Relaxed structures from a DFT study of O on Se's site beside a vacancy of Se across the layer in free-standing monolayer 2H-MoSe2

They can include metastable forms and reference structures, such as a clean host or a free molecule. Learned potentials proposed many of the starting structures, and made any amorphous part.

A slab (Mo36OSe70), relaxed in rev-vdW-DF2:
107
Lattice="19.8217 0 0 -9.9108 17.1661 0 0 0 19" pbc="T T F"
Se 3.184 1.914 7.835
Se 6.568 1.911 7.829
Se 9.911 1.909 7.829
Se 13.253 1.911 7.83
Se 16.638 1.914 7.835
Se -1.599 4.66 7.835
Se 1.599 4.66 7.835
Se 4.933 4.755 7.823
Se 8.251 4.764 7.823
Se 11.571 4.764 7.824
Se 14.888 4.755 7.824
Se -3.289 7.593 7.829
Se 0 7.586 7.835
Se 3.288 7.592 7.829
Se 6.6 7.624 7.823
Se 9.911 7.629 7.822
Se 13.221 7.623 7.824
Se -4.958 10.488 7.829
Se -1.652 10.476 7.831
Se 1.652 10.476 7.831
Se 4.958 10.488 7.829
Se 8.26 10.498 7.824
Se 11.562 10.498 7.824
Se -6.631 13.382 7.829
Se -3.315 13.357 7.831
Se 0 13.35 7.832
Se 3.316 13.357 7.832
Se 6.631 13.382 7.83
Se 9.911 13.376 7.824
Se -4.992 16.233 7.834
Se -1.663 16.218 7.831
Se 1.663 16.218 7.831
Se 4.993 16.233 7.836
Se -8.326 16.311 7.835
Se 8.326 16.311 7.836
Mo 3.252 0.029 9.508
Mo 6.584 0.008 9.499
Mo 9.911 0.002 9.498
Mo 13.237 0.008 9.5
Mo 16.57 0.029 9.509
Mo 0 0.21 9.499
Mo -1.469 2.755 9.499
Mo 1.469 2.755 9.499
Mo 4.899 2.859 9.498
Mo 8.242 2.859 9.495
Mo 11.579 2.859 9.496
Mo 14.923 2.858 9.5
Mo -3.274 5.673 9.499
Mo 0 5.661 9.508
Mo 3.274 5.673 9.499
Mo 6.594 5.714 9.494
Mo 9.911 5.719 9.494
Mo 13.228 5.713 9.495
Mo -4.946 8.568 9.496
Mo -1.648 8.558 9.499
Mo 1.648 8.558 9.499
Mo 4.946 8.568 9.495
Mo 8.257 8.583 9.494
Mo 11.565 8.583 9.494
Mo -3.307 11.441 9.498
Mo 0 11.436 9.5
Mo 3.307 11.441 9.498
Mo -6.615 11.458 9.496
Mo 6.615 11.458 9.496
Mo 9.911 11.458 9.495
Mo -4.974 14.32 9.499
Mo -1.658 14.308 9.5
Mo 1.658 14.308 9.5
Mo 4.975 14.32 9.5
Mo -8.286 14.354 9.499
Mo 8.286 14.354 9.5
O 0 1.907 10.635
Se 3.195 1.927 11.176
Se 6.572 1.915 11.166
Se 9.911 1.912 11.164
Se 13.25 1.915 11.167
Se 16.627 1.927 11.178
Se -1.615 4.663 11.177
Se 1.615 4.663 11.177
Se 4.936 4.756 11.168
Se 8.252 4.765 11.165
Se 11.569 4.766 11.165
Se 14.886 4.756 11.169
Se -3.293 7.594 11.166
Se 0 7.594 11.168
Se 3.293 7.594 11.166
Se 6.602 7.624 11.165
Se 9.911 7.628 11.164
Se 13.22 7.624 11.165
Se -4.96 10.487 11.164
Se -1.654 10.477 11.167
Se 1.654 10.477 11.167
Se 4.96 10.487 11.164
Se 8.261 10.496 11.166
Se 11.561 10.496 11.166
Se -6.632 13.377 11.166
Se -3.316 13.355 11.167
Se 0 13.35 11.168
Se 3.316 13.355 11.168
Se 6.632 13.377 11.167
Se 9.911 13.373 11.17
Se -4.985 16.229 11.169
Se -1.662 16.22 11.167
Se 1.662 16.22 11.168
Se 4.986 16.229 11.17
Se -8.331 16.296 11.177
Se 8.331 16.296 11.177

A slab (Mo36OSe70, charge -1, net moment 1 μB), relaxed in rev-vdW-DF2:
107
Lattice="19.8217 0 0 -9.9108 17.1661 0 0 0 19" pbc="T T F"
Se 3.209 1.903 7.815
Se 6.574 1.91 7.824
Se 9.912 1.908 7.823
Se 13.249 1.91 7.826
Se 16.613 1.905 7.819
Se -1.612 4.63 7.848
Se 1.61 4.628 7.847
Se 4.933 4.752 7.822
Se 8.252 4.763 7.818
Se 11.571 4.763 7.819
Se 14.889 4.752 7.825
Se -3.287 7.585 7.821
Se 0 7.577 7.822
Se 3.287 7.585 7.82
Se 6.6 7.623 7.815
Se 9.911 7.63 7.814
Se 13.222 7.622 7.816
Se -4.956 10.488 7.816
Se -1.651 10.472 7.816
Se 1.651 10.472 7.816
Se 4.956 10.488 7.815
Se 8.259 10.504 7.81
Se 11.562 10.504 7.81
Se 0 13.348 7.818
Se -6.628 13.389 7.814
Se -3.31 13.354 7.816
Se 3.311 13.355 7.817
Se 6.627 13.39 7.815
Se 9.911 13.393 7.806
Se -4.98 16.23 7.823
Se -1.659 16.217 7.821
Se 1.661 16.217 7.822
Se 4.981 16.231 7.825
Se -8.316 16.331 7.816
Se 8.317 16.332 7.818
Mo 3.276 0.03 9.498
Mo 6.593 0.003 9.491
Mo 9.911 -0.001 9.491
Mo 13.229 0.003 9.493
Mo 16.546 0.03 9.5
Mo 0.003 0.254 9.462
Mo -1.529 2.721 9.523
Mo 1.527 2.716 9.518
Mo 4.91 2.854 9.496
Mo 8.246 2.858 9.49
Mo 11.576 2.858 9.491
Mo 14.912 2.854 9.5
Mo 0 5.659 9.496
Mo 3.278 5.672 9.497
Mo 6.596 5.714 9.488
Mo 9.911 5.72 9.486
Mo 13.225 5.714 9.49
Mo 16.543 5.673 9.5
Mo -4.945 8.57 9.485
Mo -1.646 8.558 9.486
Mo 1.646 8.558 9.485
Mo 4.944 8.57 9.483
Mo 8.256 8.589 9.481
Mo 11.565 8.589 9.482
Mo -3.303 11.441 9.483
Mo 0 11.434 9.484
Mo 3.303 11.441 9.483
Mo -6.613 11.464 9.479
Mo 6.613 11.464 9.479
Mo 9.911 11.469 9.477
Mo -4.965 14.318 9.486
Mo -1.655 14.304 9.487
Mo 1.655 14.304 9.488
Mo 4.965 14.318 9.487
Mo -8.283 14.365 9.482
Mo 8.284 14.365 9.482
O 0 1.922 10.626
Se -4.96 10.491 11.148
Se 4.96 10.49 11.148
Se 8.261 10.506 11.148
Se 11.56 10.507 11.148
Se -6.632 13.385 11.148
Se 6.633 13.384 11.149
Se 9.911 13.388 11.148
Se 3.23 1.914 11.189
Se 6.581 1.91 11.161
Se 9.91 1.908 11.158
Se 13.239 1.91 11.163
Se 16.591 1.914 11.194
Se -1.613 4.678 11.179
Se 1.614 4.676 11.176
Se 4.939 4.756 11.164
Se 8.253 4.767 11.158
Se 11.567 4.767 11.16
Se 14.882 4.757 11.167
Se -3.292 7.598 11.157
Se 0.001 7.587 11.154
Se 3.292 7.597 11.155
Se 6.602 7.629 11.153
Se 9.91 7.635 11.152
Se 13.219 7.63 11.154
Se -1.652 10.475 11.152
Se 1.652 10.474 11.152
Se 0 13.345 11.155
Se -3.312 13.351 11.154
Se 3.312 13.35 11.155
Se -4.977 16.221 11.161
Se -1.659 16.213 11.159
Se 1.658 16.213 11.16
Se 4.977 16.221 11.163
Se -8.329 16.307 11.153
Se 8.331 16.307 11.154

A slab (Mo36OSe70, charge -2, net moment 2 μB), relaxed in rev-vdW-DF2:
107
Lattice="19.8217 0 0 -9.9108 17.1661 0 0 0 19" pbc="T T F"
Se 3.181 1.914 7.827
Se 6.566 1.906 7.821
Se 9.911 1.907 7.82
Se 13.256 1.906 7.824
Se 16.64 1.914 7.83
Se -1.598 4.658 7.829
Se 1.596 4.658 7.828
Se 4.923 4.75 7.82
Se 14.898 4.749 7.824
Se 8.248 4.762 7.816
Se 11.574 4.762 7.817
Se -3.283 7.593 7.822
Se 0 7.593 7.825
Se 3.282 7.594 7.821
Se 6.597 7.623 7.816
Se 9.911 7.629 7.816
Se 13.225 7.622 7.817
Se -4.956 10.49 7.82
Se -1.651 10.481 7.815
Se 1.651 10.482 7.815
Se 4.956 10.491 7.82
Se 8.259 10.503 7.817
Se 11.562 10.503 7.817
Se -6.628 13.387 7.822
Se -3.311 13.356 7.816
Se 0 13.351 7.818
Se 3.311 13.357 7.817
Se 6.628 13.388 7.823
Se 9.91 13.388 7.823
Se -4.986 16.23 7.825
Se -1.659 16.216 7.815
Se 1.66 16.216 7.817
Se 4.987 16.23 7.827
Se -8.327 16.314 7.829
Se 8.327 16.315 7.831
Mo 3.268 0.02 9.498
Mo 16.554 0.021 9.501
Mo 0.001 0.183 9.512
Mo -1.494 2.77 9.513
Mo 1.493 2.769 9.51
Mo 4.901 2.854 9.494
Mo 8.243 2.855 9.485
Mo 11.579 2.855 9.486
Mo 14.92 2.854 9.498
Mo -3.271 5.678 9.497
Mo 0 5.68 9.498
Mo 3.271 5.678 9.494
Mo 6.591 5.712 9.485
Mo 9.911 5.716 9.484
Mo 13.231 5.712 9.488
Mo -4.943 8.571 9.486
Mo -1.643 8.573 9.488
Mo 1.643 8.573 9.488
Mo 4.943 8.571 9.484
Mo 8.255 8.585 9.483
Mo 11.567 8.585 9.484
Mo -3.301 11.445 9.485
Mo 0 11.44 9.486
Mo 3.301 11.445 9.486
Mo -6.611 11.46 9.486
Mo 6.611 11.461 9.486
Mo 9.911 11.463 9.487
Mo -4.96 14.317 9.488
Mo -1.655 14.307 9.486
Mo 1.655 14.307 9.487
Mo 4.96 14.317 9.49
Mo -8.281 14.355 9.496
Mo 8.281 14.354 9.498
Mo -3.316 17.163 9.488
Mo 0 17.163 9.486
Mo 3.317 17.163 9.491
O 0 1.908 10.615
Se 3.219 1.91 11.181
Se 6.574 1.907 11.155
Se 9.91 1.907 11.151
Se 13.247 1.907 11.158
Se 16.603 1.91 11.185
Se -1.612 4.695 11.183
Se 1.613 4.693 11.181
Se 4.931 4.754 11.16
Se 8.25 4.763 11.153
Se 11.571 4.763 11.154
Se 14.891 4.754 11.163
Se -3.287 7.601 11.157
Se 0 7.603 11.158
Se 3.287 7.6 11.155
Se 6.598 7.624 11.152
Se 9.91 7.629 11.151
Se 13.223 7.624 11.154
Se -4.956 10.49 11.151
Se -1.652 10.484 11.156
Se 1.652 10.484 11.156
Se 4.955 10.489 11.15
Se 8.259 10.5 11.154
Se 11.563 10.5 11.154
Se -6.624 13.379 11.156
Se -3.309 13.354 11.156
Se 0 13.351 11.154
Se 3.309 13.354 11.157
Se 6.624 13.379 11.158
Se 9.911 13.379 11.162
Se -4.978 16.225 11.158
Se -1.657 16.215 11.156
Se 1.657 16.215 11.158
Se 4.978 16.225 11.161
Se -8.303 16.284 11.182
Se 8.305 16.284 11.184
